Relaxed point defects in GaSc3O6 (Ia-3)

Each is one defect in a periodic cell, named by the atoms that it adds and removes. Nearby atoms may have rearranged, and its site needn't be the most stable one. Unless it was free, the lattice is the bulk crystal's, which may come from another functional.

Ga in place of one O atom (Ga9O47Sc24, charge +3), loosely relaxed in r2SCAN:
80
Lattice="0 0 -9.6992 0 9.6992 0 9.6992 0 0" pbc="T T T"
Sc 4.867 2.439 -9.443
Sc 9.684 7.272 -9.348
O 1.022 3.332 -8.574
O 6.373 3.694 -8.587
O 1.515 5.986 -8.615
O 3.681 8.008 -8.606
O 8.142 8.54 -8.596
O 3.298 1.111 -8.526
O 8.584 1.54 -8.532
O 5.943 6.434 -8.546
O 1.16 8.593 -8.151
O 8.505 5.948 -8.149
O 5.877 1.245 -7.918
O 3.737 3.55 -7.927
Ga 2.11 2.382 -7.402
Sc 4.527 9.345 -7.423
Ga 7.389 2.466 -7.305
Sc 0.316 4.885 -7.257
Sc 5.235 4.98 -7.292
Ga 2.363 7.232 -7.288
Ga 7.313 7.255 -7.263
Sc 9.328 9.662 -7.26
Ga 4.521 2.158 -6.7
O 1.217 1.062 -6.377
O 8.481 3.769 -6.375
O 3.665 5.965 -6.421
O 6.053 8.546 -6.415
O 1.498 3.657 -5.963
O 1.085 6.39 -6.02
O 8.615 8.147 -6.014
O 3.336 8.573 -5.978
O 8.166 1.176 -5.938
O 5.835 3.303 -5.943
O 6.39 5.999 -5.928
Sc 9.681 2.417 -5.168
Sc 4.853 7.259 -5.176
Sc 2.413 5.187 -4.861
Sc 2.425 0.317 -4.81
Sc 7.279 4.506 -4.803
Sc 7.288 9.335 -4.846
Sc 9.693 7.266 -4.484
Sc 4.933 2.45 -4.157
O 8.149 6.015 -3.763
O 1.563 8.531 -3.779
O 6.462 1.162 -3.675
O 1.096 1.53 -3.672
O 8.612 3.299 -3.661
O 3.294 3.663 -3.72
O 3.741 6.39 -3.691
O 5.953 8.142 -3.679
O 3.69 1.06 -3.326
O 1.169 5.935 -3.312
O 8.535 8.601 -3.303
O 6.058 3.785 -3.198
Ga 2.378 2.424 -2.428
Ga 7.341 2.409 -2.388
Sc 4.458 4.9 -2.413
Sc 9.334 4.866 -2.422
Ga 2.403 7.262 -2.437
Ga 7.292 7.274 -2.426
Sc 5.229 9.634 -2.414
Sc 0.36 9.675 -2.427
O 6.012 5.944 -1.562
O 3.671 8.591 -1.569
O 8.532 1.048 -1.52
O 1.164 3.766 -1.546
O 8.597 6.396 -1.174
O 1.082 8.14 -1.186
O 1.562 1.177 -1.086
O 5.949 1.508 -1.135
O 3.739 3.321 -1.141
O 8.148 3.666 -1.079
O 3.267 6.008 -1.105
O 6.399 8.52 -1.077
Sc 9.673 2.415 -0.399
Sc 4.847 7.243 -0.421
Sc 7.3 0.339 -0.015
Sc 2.374 4.502 -0.043
Sc 7.269 5.219 -0.015
Sc 2.394 9.307 -0.03

Ga in place of one O atom (Ga9O47Sc24, charge +5), loosely relaxed in r2SCAN:
80
Lattice="0 0 -9.6992 0 9.6992 0 9.6992 0 0" pbc="T T T"
Sc 9.672 7.261 -9.341
O 8.487 1.535 -8.568
O 1.534 5.994 -8.627
O 5.939 6.427 -8.558
O 3.684 8.12 -8.605
O 8.134 8.534 -8.626
O 5.416 1.05 -8.501
O 1.032 3.289 -8.492
O 6.421 3.606 -8.446
O 1.17 8.625 -8.188
O 3.701 3.403 -8.133
O 8.508 5.946 -8.139
Ga 7.69 2.616 -7.285
Sc 0.353 4.939 -7.251
Sc 5.225 5.069 -7.279
Ga 2.348 7.245 -7.291
Ga 7.327 7.278 -7.277
Sc 4.482 9.34 -7.278
Sc 9.324 9.674 -7.294
Ga 4.982 2.356 -7.248
Ga 2.161 2.54 -7.141
O 3.643 5.913 -6.456
O 1.163 1.101 -6.399
O 6.045 8.576 -6.439
O 8.553 3.882 -6.281
O 3.759 1.46 -6.198
O 8.144 1.235 -5.988
O 5.848 3.299 -5.972
O 1.084 6.423 -6.022
O 8.616 8.171 -6.041
O 1.476 3.714 -5.867
O 6.385 6.015 -5.939
O 3.28 8.453 -5.926
Sc 4.842 7.233 -5.162
Sc 9.684 2.424 -5.111
Sc 7.291 9.34 -4.86
Sc 2.386 0.282 -4.833
Sc 7.237 4.522 -4.759
Sc 2.395 5.225 -4.831
Sc 9.672 7.264 -4.486
Sc 4.824 2.414 -4.324
O 6.392 1.146 -3.816
O 3.249 3.652 -3.762
O 1.528 8.502 -3.771
O 1.074 1.512 -3.65
O 8.12 6.011 -3.736
O 3.733 6.39 -3.702
O 5.964 8.11 -3.726
O 8.587 3.297 -3.642
O 3.652 1.037 -3.351
O 5.984 3.725 -3.264
O 1.138 5.918 -3.303
O 8.52 8.607 -3.316
Ga 7.344 2.36 -2.501
Sc 4.435 4.89 -2.479
Ga 2.387 7.222 -2.463
Sc 5.193 9.595 -2.513
Ga 2.372 2.4 -2.448
Sc 9.319 4.851 -2.398
Ga 7.277 7.26 -2.441
Sc 0.341 9.657 -2.439
O 3.659 8.534 -1.623
O 8.553 1.044 -1.534
O 1.124 3.725 -1.527
O 5.99 5.872 -1.535
O 6.014 1.461 -1.347
O 3.708 3.303 -1.23
O 8.587 6.392 -1.163
O 1.057 8.096 -1.205
O 8.066 3.638 -1.053
O 3.256 5.973 -1.106
O 6.377 8.474 -1.142
O 1.632 1.157 -1.008
Sc 9.67 2.396 -0.381
Sc 4.828 7.226 -0.434
Sc 2.347 9.178 -0.154
Sc 7.254 0.271 -0.08
Sc 5.175 2.669 -0.142
Sc 2.357 4.453 -0.047
Sc 7.309 5.253 -0.028

Ga in place of one O atom (Ga9O47Sc24, charge +2, atomic moments summing to 0.7 μB), loosely relaxed in r2SCAN:
80
Lattice="0 0 -9.6992 0 9.6992 0 9.6992 0 0" pbc="T T T"
Sc 2.426 4.474 -9.68
Sc 4.896 2.45 -9.479
Sc 0.008 7.28 -9.345
O 3.54 1.046 -8.661
O 6.452 3.704 -8.59
O 1.502 5.983 -8.596
O 5.963 6.452 -8.555
O 3.683 7.968 -8.601
O 8.15 8.533 -8.602
O 8.627 1.529 -8.522
O 1.04 3.33 -8.474
O 3.812 3.752 -8.217
O 1.172 8.617 -8.15
O 8.505 5.961 -8.141
O 5.984 1.214 -8.009
Sc 4.616 9.342 -7.467
Ga 7.357 2.445 -7.322
Sc 5.237 4.966 -7.337
Ga 2.381 7.235 -7.289
Ga 7.318 7.253 -7.262
Sc 9.319 9.661 -7.26
Sc 0.271 4.912 -7.223
Ga 2.02 2.52 -7.117
Ga 4.328 2.152 -6.796
O 8.412 3.751 -6.365
O 3.661 5.936 -6.402
O 6.081 8.519 -6.405
O 1.126 1.054 -6.308
O 5.706 3.286 -6.011
O 1.092 6.43 -6.015
O 8.619 8.14 -6.006
O 3.354 8.571 -6.006
O 8.112 1.16 -5.945
O 6.388 5.992 -5.929
O 1.309 3.742 -5.798
Sc 4.845 7.25 -5.185
Sc 9.588 2.384 -5.108
Sc 2.423 0.292 -4.827
Sc 7.231 4.503 -4.807
Sc 2.409 5.218 -4.836
Sc 7.273 9.325 -4.843
Sc 9.692 7.274 -4.471
Sc 4.927 2.425 -4.225
O 3.287 3.657 -3.767
O 8.149 6.002 -3.767
O 1.566 8.527 -3.773
O 6.466 1.158 -3.686
O 1.098 1.534 -3.651
O 3.742 6.399 -3.679
O 5.948 8.132 -3.676
O 8.571 3.298 -3.631
O 3.695 1.04 -3.363
O 1.168 5.949 -3.289
O 8.537 8.603 -3.29
O 6.034 3.767 -3.232
Ga 2.381 2.43 -2.429
Ga 7.332 2.401 -2.377
Sc 4.449 4.87 -2.43
Sc 9.343 4.854 -2.409
Ga 2.409 7.258 -2.41
Ga 7.29 7.268 -2.422
Sc 5.232 9.64 -2.414
Sc 0.379 9.679 -2.406
O 6.015 5.922 -1.571
O 3.68 8.583 -1.571
O 8.563 1.061 -1.51
O 1.167 3.761 -1.516
O 5.989 1.516 -1.176
O 3.738 3.278 -1.22
O 8.609 6.401 -1.176
O 1.102 8.142 -1.173
O 1.571 1.173 -1.065
O 8.168 3.665 -1.067
O 3.275 5.984 -1.097
O 6.401 8.519 -1.072
Sc 0.008 2.413 -0.36
Sc 4.844 7.227 -0.429
Sc 7.311 0.351 -0.004
Sc 7.281 5.221 -0.018
Sc 2.44 9.331 -0.004

Ga in place of one O atom (Ga9O47Sc24, charge +4, atomic moments summing to 0.7 μB), loosely relaxed in r2SCAN:
80
Lattice="0 0 -9.6992 0 9.6992 0 9.6992 0 0" pbc="T T T"
Sc 4.922 2.486 -9.516
Sc 9.686 7.267 -9.342
O 0.988 3.354 -8.579
O 6.365 3.697 -8.575
O 1.511 5.984 -8.61
O 3.679 8.005 -8.616
O 8.149 8.538 -8.594
O 8.597 1.529 -8.543
O 5.943 6.454 -8.549
O 3.326 1.145 -8.341
O 8.499 5.948 -8.143
O 1.17 8.595 -8.138
O 3.712 3.586 -7.953
O 5.893 1.246 -7.918
Ga 2.036 2.416 -7.395
Sc 4.583 9.278 -7.441
Ga 7.431 2.455 -7.323
Sc 5.218 5.027 -7.303
Ga 2.352 7.229 -7.293
Ga 7.327 7.253 -7.256
Sc 9.333 9.655 -7.255
Sc 0.3 4.9 -7.249
Ga 4.553 2.202 -6.902
O 1.22 1.069 -6.357
O 8.456 3.768 -6.368
O 3.658 6.001 -6.422
O 6.083 8.533 -6.398
O 1.493 3.657 -5.96
O 1.085 6.393 -6.014
O 8.627 8.144 -6.008
O 3.388 8.623 -5.969
O 8.169 1.176 -5.942
O 5.739 3.275 -5.943
O 6.379 5.983 -5.926
Sc 4.862 7.263 -5.153
Sc 9.671 2.415 -5.149
Sc 2.41 5.196 -4.854
Sc 2.377 0.269 -4.784
Sc 7.266 4.505 -4.794
Sc 7.308 9.332 -4.83
Sc 9.685 7.252 -4.475
Sc 4.936 2.459 -4.171
O 8.139 6.004 -3.761
O 1.552 8.503 -3.758
O 6.462 1.165 -3.683
O 1.081 1.517 -3.652
O 8.606 3.301 -3.658
O 3.288 3.653 -3.733
O 3.738 6.393 -3.688
O 5.963 8.138 -3.673
O 3.691 1.045 -3.387
O 1.167 5.927 -3.305
O 8.543 8.591 -3.289
O 6.048 3.772 -3.199
Ga 2.371 2.425 -2.441
Ga 7.35 2.405 -2.401
Sc 4.453 4.902 -2.424
Sc 9.332 4.864 -2.417
Ga 2.4 7.251 -2.42
Ga 7.293 7.266 -2.421
Sc 5.224 9.627 -2.43
Sc 0.362 9.664 -2.409
O 1.162 3.758 -1.552
O 6.01 5.931 -1.562
O 3.668 8.602 -1.562
O 8.541 1.047 -1.528
O 3.736 3.319 -1.154
O 8.602 6.397 -1.17
O 1.097 8.149 -1.157
O 1.597 1.185 -1.057
O 5.957 1.49 -1.144
O 8.135 3.66 -1.077
O 3.266 6.003 -1.104
O 6.4 8.514 -1.084
Sc 9.672 2.418 -0.409
Sc 4.848 7.24 -0.438
Sc 7.324 0.317 -0.037
Sc 2.361 4.508 -0.049
Sc 7.276 5.226 -0.018
Sc 2.393 9.31 -0.015

One Ga vacancy (Ga15O96Sc48, charge -3), relaxed in r2SCAN:
159
Lattice="-9.6992 -9.6992 0 -9.6992 0 -9.6992 0 -9.6992 -9.6992" pbc="T T T"
O -11.268 -10.894 -18.317
O -13.43 -12.97 -18.231
O -15.557 -15.379 -18.131
Sc -14.178 -14.544 -16.996
Ga -12.124 -12.124 -16.974
Sc -10.07 -9.703 -16.952
O -15.701 -13.459 -16.069
O -13.393 -10.785 -16.085
O -8.692 -8.871 -15.816
O -13.459 -16.069 -15.702
O -10.818 -11.278 -15.717
O -11.355 -8.544 -15.678
O -15.379 -18.13 -15.557
O -12.98 -13.355 -15.631
O -18.129 -15.559 -15.382
Sc -14.547 -12.13 -14.904
Sc -9.677 -7.322 -14.906
Sc -7.227 -9.342 -14.571
Sc -12.13 -14.903 -14.547
Sc -16.996 -14.179 -14.545
Sc -12.131 -10.065 -14.549
Sc -14.544 -16.996 -14.178
Sc -9.682 -12.097 -14.184
O -16.069 -15.702 -13.459
O -11.244 -13.359 -13.451
O -13.016 -8.539 -13.452
O -12.97 -18.231 -13.431
O -10.784 -16.084 -13.394
O -15.631 -12.981 -13.355
O -13.45 -11.245 -13.359
O -8.113 -10.88 -13.42
O -10.827 -6.435 -13.369
O -8.57 -8.119 -13.306
O -13.354 -15.631 -12.981
O -8.538 -13.452 -13.016
O -18.231 -13.43 -12.97
O -10.849 -10.772 -12.997
O -6.005 -8.571 -12.893
Sc -10.065 -4.866 -12.151
Ga -12.124 -16.974 -12.125
Sc -14.903 -14.547 -12.13
Sc -10.065 -14.549 -12.132
Ga -16.974 -12.125 -12.124
Ga -12.109 -12.11 -12.11
Ga -7.274 -12.124 -12.124
Sc -14.183 -9.683 -12.097
Sc -9.301 -9.679 -12.116
Sc -4.484 -9.7 -12.116
Ga -12.123 -7.275 -12.124
Ga -7.258 -7.266 -12.118
O -8.544 -15.678 -11.356
O -10.893 -18.317 -11.268
O -15.716 -10.818 -11.279
O -13.358 -13.451 -11.245
O -6.011 -10.796 -11.231
O -10.851 -8.607 -11.24
O -8.519 -5.928 -11.241
O -18.316 -11.268 -10.894
O -8.607 -11.24 -10.851
O -3.764 -8.164 -10.855
O -13.42 -8.114 -10.88
O -5.929 -6.385 -10.859
O -10.798 -3.304 -10.889
O -11.279 -15.717 -10.819
O -16.084 -13.393 -10.785
O -6.435 -13.368 -10.827
O -10.771 -12.996 -10.849
O -3.304 -10.89 -10.798
O -12.996 -10.849 -10.772
O -11.231 -6.011 -10.796
O -8.149 -8.525 -10.741
Sc -9.703 -16.952 -10.071
Sc -4.866 -12.15 -10.065
Sc -14.548 -12.132 -10.065
Sc -9.692 -7.272 -10.066
Sc -7.321 -14.906 -9.678
Sc -12.097 -14.184 -9.683
Sc -16.951 -10.07 -9.704
Sc -7.272 -10.066 -9.692
Sc -12.116 -9.301 -9.679
Sc -2.419 -9.345 -9.702
Sc -7.267 -5.212 -9.701
Sc -12.116 -4.485 -9.699
Sc -9.679 -12.116 -9.301
Sc -4.847 -7.282 -9.336
Sc -14.571 -7.228 -9.342
Sc -9.701 -2.42 -9.345
O -15.818 -8.691 -8.868
O -8.87 -15.816 -8.693
O -8.118 -13.307 -8.57
O -11.24 -10.851 -8.608
O -6.395 -8.527 -8.599
O -12.894 -6.005 -8.571
O -3.307 -6.029 -8.621
O -8.162 -3.689 -8.619
O -13.452 -13.017 -8.539
O -15.677 -11.355 -8.545
O -5.928 -11.241 -8.519
O -1.089 -8.179 -8.547
O -10.741 -8.149 -8.525
O -8.599 -6.396 -8.527
O -3.688 -8.619 -8.163
O -6.021 -5.949 -8.153
O -10.855 -3.765 -8.164
O -8.547 -1.09 -8.179
O -10.879 -13.42 -8.114
O -8.524 -10.741 -8.15
O -13.306 -8.57 -8.119
Ga -12.124 -12.123 -7.275
Ga -7.266 -12.119 -7.258
Sc -14.906 -9.677 -7.321
Sc -10.065 -9.691 -7.272
Sc -5.212 -9.701 -7.267
Ga -12.119 -7.258 -7.266
Ga -7.274 -7.274 -7.274
Ga -2.429 -7.291 -7.283
Sc -4.482 -4.856 -7.277
Sc -9.336 -4.848 -7.281
Ga -7.282 -2.43 -7.291
Sc -9.342 -14.571 -7.228
O -13.368 -10.827 -6.435
O -8.526 -8.599 -6.396
O -1.242 -5.979 -6.431
O -10.859 -5.929 -6.386
O -6.023 -3.807 -6.399
O -8.57 -12.894 -6.005
O -10.796 -11.231 -6.011
O -5.948 -8.153 -6.021
O -3.807 -6.399 -6.024
O -8.62 -3.308 -6.03
O -6.43 -1.242 -5.98
O -6.386 -10.859 -5.93
O -11.241 -8.519 -5.928
O -8.153 -6.021 -5.949
O -3.307 -3.697 -5.942
Sc -9.701 -7.267 -5.212
Sc -4.87 -2.433 -5.248
Sc -12.15 -10.065 -4.866
Sc -2.432 -5.248 -4.87
Sc -7.276 -4.483 -4.856
Sc -7.281 -9.336 -4.848
Sc -9.699 -12.116 -4.485
Sc -4.856 -7.277 -4.483
O -8.163 -10.855 -3.765
O -6.399 -6.024 -3.808
O -1.551 -3.7 -3.777
O -8.619 -8.163 -3.689
O -5.941 -3.308 -3.697
O -3.777 -1.552 -3.7
O -10.889 -10.798 -3.304
O -6.029 -8.621 -3.308
O -3.697 -5.942 -3.308
Sc -9.344 -9.702 -2.42
Ga -7.29 -7.283 -2.43
Sc -5.248 -4.87 -2.433
Ga -2.439 -2.44 -2.44
O -3.7 -3.777 -1.552
O -5.979 -6.43 -1.242
O -8.178 -8.547 -1.09
